Relaxed structures: Fe7Sn

A uniaxial stress strained Fe7Sn along [001]. Positive strain is tensile. The atoms and the rest of the lattice relaxed, so that the only stress is the imposed one.

Fe7Sn (I4/mmm), -1% uniaxial strain along [001], spin-polarized, relaxed in PBEsol (VASP):
{"group": "I4/mmm", "cell": {"a": 4.038, "c": 11.779}, "sites": [["Fe", "2a", 0, 0, 0], ["Fe", "4e", 0, 0, 0.2501], ["Fe", "8g", 0, 0.5, 0.1358], ["Sn", "2b", 0, 0, 0.5]]}

Fe7Sn (I4/mmm), -2% uniaxial strain along [001], spin-polarized, relaxed in PBEsol (VASP):
{"group": "I4/mmm", "cell": {"a": 4.055, "c": 11.66}, "sites": [["Fe", "2a", 0, 0, 0], ["Fe", "4e", 0, 0, 0.2501], ["Fe", "8g", 0, 0.5, 0.1356], ["Sn", "2b", 0, 0, 0.5]]}

Fe7Sn (I4/mmm), -3% uniaxial strain along [001], spin-polarized, relaxed in PBEsol (VASP):
{"group": "I4/mmm", "cell": {"a": 4.073, "c": 11.541}, "sites": [["Fe", "2a", 0, 0, 0], ["Fe", "4e", 0, 0, 0.2501], ["Fe", "8g", 0, 0.5, 0.1354], ["Sn", "2b", 0, 0, 0.5]]}

Fe7Sn (I4/mmm), -3% uniaxial strain along [001], other dimensions held, spin-polarized, relaxed in PBEsol (VASP):
{"group": "I4/mmm", "cell": {"a": 4.022, "c": 11.541}, "sites": [["Fe", "2a", 0, 0, 0], ["Fe", "4e", 0, 0, 0.25], ["Fe", "8g", 0, 0.5, 0.1356], ["Sn", "2b", 0, 0, 0.5]]}
